Relaxed structures: Cmcm LaRh(010) on F-43m CdS(100)

2 cells of LaRh(010) on 2 of CdS(100), with [101] along [001]; the film is strained by +4.5% and +1.1% in the plane and −4.5% along its normal. The learned potential PET-MAD placed the film on the substrate, for up to three pairs of terminations. DFT then relaxed up to 6 Å on each side of the interface, with the rest of the substrate held and the rest of the film rigid, and the same atoms of each slab alone.

The interface (16 Cd, 8 La, 8 Rh and 16 S atoms), relaxed in r2SCAN+rVV10:
48
Lattice="4.1451 4.1451 0 -4.1451 4.1451 0 0 0 46.08" pbc="T T F"
S 1.972 4.136 6.559
Cd 2.097 2.537 8.318
Cd 2.101 5.748 8.306
S 0.008 2.068 9.721
S 0.016 6.221 9.718
Cd -4.126 4.144 11.195
Cd -0.021 4.146 11.189
S -2.072 4.145 12.647
S 2.072 4.145 12.647
Cd -2.072 2.072 14.113
Cd 2.073 2.073 14.113
S 0 2.072 15.578
S 0 6.218 15.578
Cd 0 0 17.044
Cd 0 4.145 17.044
S -2.072 4.145 18.51
S 2.072 4.145 18.51
Cd -2.072 2.072 19.975
Cd 2.072 2.072 19.975
S 0 2.072 21.441
S 0 6.218 21.441
Cd 0 0 22.906
Cd 0 4.145 22.906
S -2.072 4.145 24.372
S 2.072 4.145 24.372
Cd -2.088 2.104 25.829
Cd -2.087 6.186 25.83
S -0.014 2.102 27.296
S -0.013 6.191 27.297
Cd 0.723 4.146 28.641
Cd 3.628 4.147 28.634
S -2.208 4.147 30.165
Rh 2.09 4.147 31.001
La -0.093 2.069 31.128
La -0.093 6.225 31.127
Rh -1.915 4.148 32.547
Rh 0.597 4.149 33.304
Rh 3.607 4.148 33.389
La 1.985 2.077 34.313
La 1.984 6.221 34.313
La -0.077 4.144 36.725
La 4.069 4.144 36.725
Rh 1.993 2.077 37.242
Rh 1.993 6.222 37.242
Rh -0.086 2.034 39.151
Rh -0.086 6.179 39.151
La -2.148 4.12 39.739
La 1.997 4.12 39.739

The strained slab of Cmcm LaRh(010) alone (8 La and 8 Rh atoms), relaxed in r2SCAN+rVV10:
16
Lattice="4.1451 4.1451 0 -4.1451 4.1451 0 0 0 21.6" pbc="T T F"
La -0.026 2.094 6.446
La -0.033 6.242 6.445
Rh -2.126 3.878 7.095
Rh 2.019 3.869 7.097
Rh -0.051 4.185 8.946
Rh 4.096 4.184 8.947
La 2.029 2.047 9.562
La 2.03 6.192 9.559
La -0.042 4.156 11.95
La 4.103 4.156 11.95
Rh 2.027 2.089 12.467
Rh 2.027 6.234 12.467
Rh -0.052 2.046 14.376
Rh -0.052 6.191 14.376
La -2.114 4.132 14.964
La 2.031 4.132 14.964

The interface (16 Cd, 8 La, 8 Rh and 16 S atoms), relaxed in r2SCAN+rVV10:
48
Lattice="4.1451 4.1451 0 -4.1451 4.1451 0 0 0 46.08" pbc="T T F"
Cd 0.002 8.282 7.048
S -1.817 4.143 7.249
S 1.823 4.144 7.252
Cd -2.072 2.071 8.742
Cd -2.072 6.214 8.739
S 0.001 2.061 10.225
S 0 6.23 10.224
Cd 0 0 11.674
Cd 0 4.145 11.674
S -2.072 4.145 13.14
S 2.072 4.145 13.14
Cd -2.072 2.072 14.605
Cd 2.073 2.073 14.605
S 0 2.072 16.071
S 0 6.218 16.071
Cd 0 0 17.537
Cd 0 4.145 17.537
S -2.072 4.145 19.002
S 2.072 4.145 19.002
Cd -2.072 2.072 20.467
Cd 2.072 2.072 20.467
S 0 2.072 21.933
S 0 6.218 21.933
Cd 0 0 23.398
Cd 0 4.145 23.398
S 2.07 4.144 24.815
S -2.063 4.145 24.885
Cd 2.044 2.135 26.305
Cd 2.045 6.154 26.305
S -0.001 1.96 27.777
S -0.001 6.329 27.776
Cd -1.075 4.146 28.688
La 0.622 1.973 30.614
La 0.619 6.324 30.613
Rh -1.484 4.15 31.306
Rh 2.693 4.149 31.635
Rh 0.49 4.154 33.175
Rh -3.433 4.155 33.266
La -1.458 2.074 33.839
La -1.457 6.236 33.839
La -3.533 4.152 36.217
La 0.612 4.152 36.217
Rh -1.463 2.086 36.734
Rh -1.463 6.231 36.734
Rh 0.603 2.042 38.643
Rh 0.603 6.188 38.643
La -1.459 4.128 39.231
La 2.686 4.128 39.231
